Relaxed structures from a DFT study of the aqueous half-reaction [MoCl(OH)3(H2O)2] + H⁺ + e⁻ ⇌ [MoCl(OH)2(H2O)3]

They can include metastable forms and fragments. Learned potentials proposed many of the starting structures.

A dissolved species (1 Cl, 8 H, 1 Mo and 5 O atoms, quartet), relaxed in B3LYP-D4 in a continuum of water:
15
pbc="F F F"
Mo 0.397 0.024 -0.302
Cl 1.354 1.996 -1.396
O 2.141 -0.928 0.108
O -1.619 1.003 -0.57
O -0.658 -1.568 0.842
O 0.651 1.076 1.68
O 0.112 -1.063 -1.993
H 2.462 -1.465 -0.632
H 0.898 2.015 1.639
H -2.288 0.798 0.105
H -0.367 -0.584 -2.686
H -1.295 -2.088 0.322
H -1.624 1.971 -0.657
H -0.103 1.032 2.292
H -0.062 -2.22 1.249

A dissolved species (1 Cl, 8 H, 1 Mo and 5 O atoms, quartet), relaxed in B3LYP-D4 in a continuum of water:
15
pbc="F F F"
Mo 0.357 0.268 0.136
Cl 0.888 2.352 -1.143
O 1.717 0.654 1.592
O -1.193 1.353 1.249
O 1.879 -0.85 -0.988
O -0.172 -1.446 1.116
O -1.118 -0.225 -1.49
H -1.5 0.52 -1.984
H 1.712 -0.026 2.283
H -1.839 0.779 1.696
H 1.961 -1.779 -0.711
H -0.869 -1.949 0.67
H -1.87 -0.784 -1.232
H -1.717 2.008 0.756
H 1.764 -0.874 -1.953

A dissolved species (1 Cl, 8 H, 1 Mo and 5 O atoms, quartet), relaxed in B3LYP-D4 in a continuum of water:
15
pbc="F F F"
Mo -0.446 0.1 -0.087
Cl -1.887 0.856 1.81
O 0.827 -0.542 -1.551
O -0.783 -1.991 0.495
O -1.983 0.012 -1.412
O -0.067 2.187 -0.659
O 1.288 0.246 1.341
H 2.049 -0.33 1.154
H -1.693 -0.292 -2.285
H 1.75 -0.605 -1.262
H 0.49 2.281 -1.451
H -0.865 -2.179 1.446
H -0.119 -2.614 0.156
H 1.091 0.126 2.285
H 0.348 2.745 0.02

A dissolved species (1 Cl, 8 H, 1 Mo and 5 O atoms, quartet), relaxed in B3LYP-D4 in a continuum of water:
15
pbc="F F F"
Mo -0.019 -0.585 0.211
Cl 1.482 -2.25 -0.776
O -0.62 -0.062 -1.9
O -1.283 1.107 0.928
O 0.405 -0.943 2.164
O 1.694 0.882 0.126
O -1.641 -1.799 0.36
H -0.84 0.869 -2.074
H 1.254 -0.57 2.443
H -1.021 1.461 1.795
H -1.925 -2.168 -0.49
H 2.408 0.689 -0.504
H -1.353 1.876 0.338
H 0 -0.321 -2.602
H 1.459 1.813 -0.02

A dissolved species with 12 outer waters (1 Cl, 32 H, 1 Mo and 17 O atoms, quartet), relaxed in B3LYP-D4 in a continuum of water:
51
pbc="F F F"
Mo -0.406 -0.865 -0.707
Cl -0.8 -3.227 -1.301
O -1.632 -0.173 -2.432
O -0.074 1.268 -0.278
O 0.774 -1.299 0.927
O 1.373 -0.803 -2.025
O -2.11 -0.808 0.468
H -1.917 0.762 -2.304
H 1.7 -1.549 0.721
H 0.048 1.406 0.701
H -2.616 -1.634 0.432
H 1.091 -0.744 -2.972
H -0.82 1.837 -0.61
H -1.116 -0.213 -3.275
H 1.923 0.001 -1.853
O 0.119 -0.71 -4.434
H 0.358 -0.294 -5.275
H -0.093 -1.66 -4.625
O -0.481 -3.344 -4.489
H -1.344 -3.56 -4.877
H -0.626 -3.386 -3.519
O -1.846 -0.253 3.07
H -1.326 -1.023 3.385
H -1.963 -0.451 2.096
O 0.563 0.957 2.284
H 0.768 0.073 1.849
H -0.275 0.759 2.759
O 4.204 0.758 0.836
H 3.63 1.132 0.132
H 3.816 1.08 1.684
O 3.031 1.584 3.225
H 2.084 1.424 2.983
H 3.099 2.541 3.366
O -3.814 1.263 0.435
H -3.216 0.462 0.439
H -3.743 1.616 1.349
O -2.233 2.323 -1.412
H -2.428 3.221 -1.718
H -2.92 2.085 -0.725
O -3.479 1.959 3.163
H -2.936 2.746 3.322
H -2.87 1.199 3.299
O -0.14 -2.487 3.139
H 0.243 -2.091 2.302
H 0.604 -2.533 3.758
O 2.502 1.543 -1.229
H 2.7 2.26 -1.851
H 1.588 1.707 -0.903
O 3.521 -1.873 0.503
H 3.664 -2.054 -0.438
H 3.819 -0.935 0.628

A dissolved species with 12 outer waters (1 Cl, 32 H, 1 Mo and 17 O atoms, quartet), relaxed in B3LYP-D4 in a continuum of water:
51
pbc="F F F"
Mo 0.907 -0.163 -0.849
Cl 1.802 -1.785 -2.457
O 0.046 1.024 -2.533
O 0.197 1.46 0.48
O 1.634 -1.108 0.841
O 2.805 1.005 -1.119
O -0.873 -1.135 -0.58
H -0.525 1.752 -2.176
H 2.606 -1.054 0.898
H -0.026 1.096 1.377
H -1.422 -1.179 -1.379
H 2.861 1.325 -2.05
H -0.594 1.917 0.091
H 0.762 1.432 -3.077
H 2.804 1.823 -0.548
O -1.521 -3.873 2.392
H -1.385 -3.947 3.348
H -0.608 -3.809 2.007
O -1.66 2.554 -1.087
H -2.513 2.045 -1.214
H -1.884 3.495 -1.133
O 0.041 -0.029 2.708
H -0.807 -0.485 2.48
H 0.721 -0.503 2.149
O -3.79 1.022 -1.552
H -4.051 0.496 -0.757
H -3.334 0.393 -2.154
O 2.465 3.032 0.598
H 1.559 2.656 0.679
H 2.343 3.908 0.202
O 0.914 -3.631 1.197
H 1.637 -4.051 1.686
H 1.204 -2.677 1.063
O 0.627 -0.26 5.379
H 0.645 0.644 5.727
H 0.412 -0.156 4.419
O -4.551 -0.408 0.694
H -3.721 -0.745 1.126
H -4.958 0.178 1.35
O -2.181 -0.565 -3.193
H -1.361 -0.03 -3.234
H -2.375 -0.83 -4.104
O 2.38 1.853 -3.71
H 2.562 2.773 -3.964
H 2.694 1.316 -4.455
O 4.519 -0.625 0.4
H 4.852 -1.383 -0.104
H 4.066 -0.064 -0.264
O -2.174 -1.271 1.663
H -2.067 -2.204 1.96
H -1.686 -1.23 0.775
